Relaxed structures: Y(0001) on LiYF4(101) (scheelite structure)

The metal film is strained to fit the substrate, and the learned potential PET-MAD placed it. DFT then relaxed the substrate's upper half and the film's two nearest planes, with the rest of the film rigid.

The interface (48 F, 12 Li and 44 Y atoms), relaxed in r2SCAN+rVV10:
104
Lattice="-4.4225 4.712 0 -10.5419 -9.4239 0 0 0 30.2181" pbc="T T F"
F -9.444 -6.007 5.5
F -7.404 -1.295 5.5
F -5.364 3.417 5.5
Li -14.402 -5.251 6.134
Li -7.94 -5.251 6.134
Li -5.9 -0.539 6.134
F -11.402 -4.391 6.428
F -4.94 -4.391 6.428
F -2.9 0.321 6.428
F -13.123 -6.447 6.702
F -11.084 -1.735 6.702
F -4.621 -1.735 6.702
F -9.607 -8.333 6.956
Y -10.877 -6.42 7.017
F -7.567 -3.621 6.956
Y -8.837 -1.708 7.017
Y -2.375 -1.708 7.017
F -5.528 1.091 6.956
F -8.958 -6.013 8.118
Y -12.082 -3.192 8.127
Y -5.619 -3.192 8.127
F -6.918 -1.301 8.118
Y -3.58 1.52 8.127
F -4.878 3.411 8.118
F -11.851 -7.932 8.408
F -9.811 -3.22 8.408
F -7.771 1.492 8.408
F -11.546 -5.257 8.845
F -9.506 -0.545 8.845
F -3.044 -0.545 8.845
Li -8.845 -4.564 9.305
Li -6.805 0.148 9.305
Li -0.343 0.148 9.305
F -13.686 -3.703 9.685
F -7.224 -3.703 9.685
F -5.184 1.009 9.685
F -11.677 -2.172 10.132
F -5.187 -2.135 10.072
F -3.146 2.573 10.082
Li -10.022 -1.321 10.428
Li -3.532 -1.331 10.436
Li -12.047 -6.007 10.49
F -7.328 -0.617 10.9
F -9.37 -5.302 10.993
F -0.8 -0.581 11.013
F -7.037 2.057 11.326
F -11.169 -7.361 11.428
F -9.123 -2.596 11.408
Y -8.92 -7.364 11.639
Y -6.806 -2.66 11.604
Y -4.772 2.062 11.584
F -5.52 -4.616 11.664
F -3.378 0.097 11.714
F -11.984 -4.59 11.786
F -4.893 -2.32 12.736
F -5.656 0.458 12.822
Y -7.918 0.579 12.8
F -2.948 2.374 12.819
F -7.786 -4.18 12.926
Y -10.025 -3.993 12.895
F -11.515 -2.256 12.902
F -14.228 -4.213 12.972
Y -1.486 0.624 12.975
Li -4.315 -0.691 13.118
Li -6.461 -5.327 13.232
F -7.481 -1.506 13.347
Li -12.941 -5.419 13.413
F -5.708 3.117 13.418
F -9.862 -6.139 13.458
F -5.163 -4.613 14.193
F -11.785 -4.41 14.455
F -3.196 -0.133 14.458
Y -6.315 2.675 15.719
Y -10.582 -5.944 15.806
Y -11.433 -2.589 16.185
Y -5.533 -0.86 16.195
Y -8.858 0.202 16.269
Y -2.672 1.289 16.339
Y -8.111 -3.486 16.378
Y -14.309 -4.664 16.475
Y -4.912 1.229 18.849
Y -9.193 -7.117 18.901
Y -3.924 -2.306 18.88
Y -12.623 -5.947 18.993
Y -6.51 -4.874 19.021
Y -7.432 -1.29 19.029
Y -10.11 -3.67 19.094
Y -1.323 -0.081 19.147
Y -10.635 -5.642 21.872
Y -14.164 -4.464 21.872
Y -8 -3.286 21.872
Y -11.529 -2.108 21.872
Y -5.364 -0.93 21.872
Y -8.893 0.248 21.872
Y -2.729 1.426 21.872
Y -6.258 2.604 21.872
Y -9.161 -7.213 24.714
Y -12.69 -6.035 24.714
Y -6.526 -4.857 24.714
Y -10.055 -3.679 24.714
Y -3.89 -2.501 24.714
Y -7.419 -1.323 24.714
Y -1.255 -0.145 24.714
Y -4.784 1.033 24.714

The substrate's slab alone (48 F, 12 Li and 12 Y atoms), relaxed in r2SCAN+rVV10:
72
Lattice="-4.4225 4.712 0 -10.5419 -9.4239 0 0 0 30.2181" pbc="T T F"
F -9.444 -6.007 5.5
F -7.404 -1.295 5.5
F -5.364 3.417 5.5
Li -14.402 -5.251 6.134
Li -7.94 -5.251 6.134
Li -5.9 -0.539 6.134
F -11.402 -4.391 6.428
F -4.94 -4.391 6.428
F -2.9 0.321 6.428
F -13.123 -6.447 6.702
F -11.084 -1.735 6.702
F -4.621 -1.735 6.702
F -9.607 -8.333 6.956
Y -10.877 -6.42 7.017
F -7.567 -3.621 6.956
Y -8.837 -1.708 7.017
Y -2.375 -1.708 7.017
F -5.528 1.091 6.956
F -8.958 -6.013 8.118
Y -12.082 -3.192 8.127
Y -5.619 -3.192 8.127
F -6.918 -1.301 8.118
Y -3.58 1.52 8.127
F -4.878 3.411 8.118
F -11.851 -7.932 8.408
F -9.811 -3.22 8.408
F -7.771 1.492 8.408
F -11.546 -5.257 8.845
F -9.506 -0.545 8.845
F -3.044 -0.545 8.845
Li -8.845 -4.564 9.305
Li -6.805 0.148 9.305
Li -0.343 0.148 9.305
F -13.686 -3.703 9.685
F -7.224 -3.703 9.685
F -5.184 1.009 9.685
F -11.653 -2.157 10.098
F -5.195 -2.158 10.099
F -3.152 2.548 10.103
Li -12.052 -6.052 10.458
Li -10.011 -1.342 10.46
Li -3.555 -1.342 10.459
F -9.372 -5.327 10.921
F -7.337 -0.612 10.922
F -0.881 -0.608 10.918
F -11.102 -7.368 11.366
F -9.068 -2.664 11.366
F -7.027 2.052 11.363
Y -8.826 -7.391 11.651
F -11.966 -4.58 11.651
F -5.512 -4.588 11.666
Y -6.795 -2.678 11.654
F -3.485 0.114 11.687
Y -4.758 2.038 11.651
Y -10.045 -4.175 12.755
F -11.307 -2.258 12.822
F -4.846 -2.255 12.812
Y -8.004 0.544 12.757
Y -1.538 0.55 12.753
F -2.809 2.46 12.813
F -14.259 -4.139 13.069
F -7.8 -4.14 13.072
F -5.76 0.58 13.071
F -7.485 -1.483 13.344
F -5.441 3.233 13.344
F -9.515 -6.196 13.352
Li -12.977 -5.333 13.633
Li -6.499 -5.326 13.617
Li -4.427 -0.597 13.563
F -11.476 -4.59 14.27
F -9.43 0.143 14.279
F -2.953 0.153 14.279

The strained film alone (32 Y atoms), relaxed in r2SCAN+rVV10:
32
Lattice="-4.4225 4.712 0 -10.5419 -9.4239 0 0 0 30.2181" pbc="T T F"
Y -11.533 -2.104 16.139
Y -6.262 2.573 16.092
Y -10.636 -5.641 16.166
Y -7.986 -3.285 16.199
Y -5.363 -0.957 16.171
Y -8.877 0.22 16.205
Y -2.72 1.386 16.191
Y -14.158 -4.506 16.251
Y -9.184 -7.13 18.985
Y -12.704 -5.959 18.993
Y -6.551 -4.771 18.984
Y -10.083 -3.589 18.952
Y -3.909 -2.405 18.965
Y -7.44 -1.238 19.001
Y -1.283 -0.058 19.001
Y -4.821 1.137 18.957
Y -10.635 -5.642 21.872
Y -14.164 -4.464 21.872
Y -8 -3.286 21.872
Y -11.529 -2.108 21.872
Y -5.364 -0.93 21.872
Y -8.893 0.248 21.872
Y -2.729 1.426 21.872
Y -6.258 2.604 21.872
Y -9.161 -7.213 24.714
Y -12.69 -6.035 24.714
Y -6.526 -4.857 24.714
Y -10.055 -3.679 24.714
Y -3.89 -2.501 24.714
Y -7.419 -1.323 24.714
Y -1.255 -0.145 24.714
Y -4.784 1.033 24.714

The substrate's slab alone (48 F, 12 Li and 12 Y atoms), relaxed in r2SCAN+rVV10:
72
Lattice="-4.4225 4.712 0 -10.5419 -9.4239 0 0 0 30.2181" pbc="T T F"
F -9.444 -6.007 5.5
F -7.404 -1.295 5.5
F -5.364 3.417 5.5
Li -14.402 -5.251 6.134
Li -7.94 -5.251 6.134
Li -5.9 -0.539 6.134
F -11.402 -4.391 6.428
F -4.94 -4.391 6.428
F -2.9 0.321 6.428
F -13.123 -6.447 6.702
F -11.084 -1.735 6.702
F -4.621 -1.735 6.702
F -9.607 -8.333 6.956
Y -10.877 -6.42 7.017
F -7.567 -3.621 6.956
Y -8.837 -1.708 7.017
Y -2.375 -1.708 7.017
F -5.528 1.091 6.956
F -8.958 -6.013 8.118
Y -12.082 -3.192 8.127
Y -5.619 -3.192 8.127
F -6.918 -1.301 8.118
Y -3.58 1.52 8.127
F -4.878 3.411 8.118
F -11.851 -7.932 8.408
F -9.811 -3.22 8.408
F -7.771 1.492 8.408
F -11.546 -5.257 8.845
F -9.506 -0.545 8.845
F -3.044 -0.545 8.845
Li -8.845 -4.564 9.305
Li -6.805 0.148 9.305
Li -0.343 0.148 9.305
F -13.686 -3.703 9.685
F -7.224 -3.703 9.685
F -5.184 1.009 9.685
F -11.662 -2.143 10.095
F -5.2 -2.143 10.095
F -3.16 2.569 10.095
Li -12.063 -6.035 10.461
Li -10.023 -1.323 10.461
Li -3.561 -1.323 10.461
F -9.377 -5.307 10.921
F -7.337 -0.595 10.921
F -0.875 -0.595 10.921
F -11.112 -7.353 11.363
F -9.072 -2.641 11.363
F -7.032 2.071 11.363
Y -8.839 -7.372 11.648
F -11.969 -4.558 11.645
F -5.506 -4.558 11.645
Y -6.799 -2.66 11.648
F -3.466 0.154 11.645
Y -4.759 2.052 11.648
Y -10.051 -4.15 12.751
F -11.315 -2.234 12.818
F -4.853 -2.234 12.818
Y -8.011 0.562 12.751
Y -1.549 0.562 12.751
F -2.813 2.478 12.818
F -14.265 -4.118 13.068
F -7.803 -4.118 13.068
F -5.763 0.594 13.068
F -9.525 -6.174 13.344
F -7.485 -1.462 13.344
F -5.445 3.25 13.344
Li -12.988 -5.315 13.632
Li -6.526 -5.315 13.632
Li -4.486 -0.603 13.632
F -11.487 -4.559 14.266
F -9.447 0.153 14.266
F -2.985 0.153 14.266

The strained film alone (32 Y atoms), relaxed in r2SCAN+rVV10:
32
Lattice="-4.4225 4.712 0 -10.5419 -9.4239 0 0 0 30.2181" pbc="T T F"
Y -10.477 -5.343 16.436
Y -14.006 -4.165 16.436
Y -7.841 -2.987 16.436
Y -11.37 -1.809 16.436
Y -5.206 -0.631 16.436
Y -8.735 0.547 16.436
Y -2.571 1.725 16.436
Y -6.1 2.903 16.436
Y -9.012 -6.833 19.201
Y -12.541 -5.656 19.201
Y -6.376 -4.477 19.201
Y -9.905 -3.299 19.201
Y -3.741 -2.122 19.201
Y -7.27 -0.944 19.201
Y -1.105 0.234 19.201
Y -4.634 1.413 19.201
Y -10.472 -5.32 22.108
Y -14.001 -4.142 22.108
Y -7.836 -2.964 22.108
Y -11.365 -1.786 22.108
Y -5.201 -0.608 22.108
Y -8.73 0.57 22.108
Y -2.565 1.748 22.108
Y -6.094 2.926 22.108
Y -8.998 -6.89 24.95
Y -12.527 -5.712 24.95
Y -6.362 -4.534 24.95
Y -9.891 -3.357 24.95
Y -3.727 -2.178 24.95
Y -7.256 -1.001 24.95
Y -1.091 0.177 24.95
Y -4.62 1.356 24.95
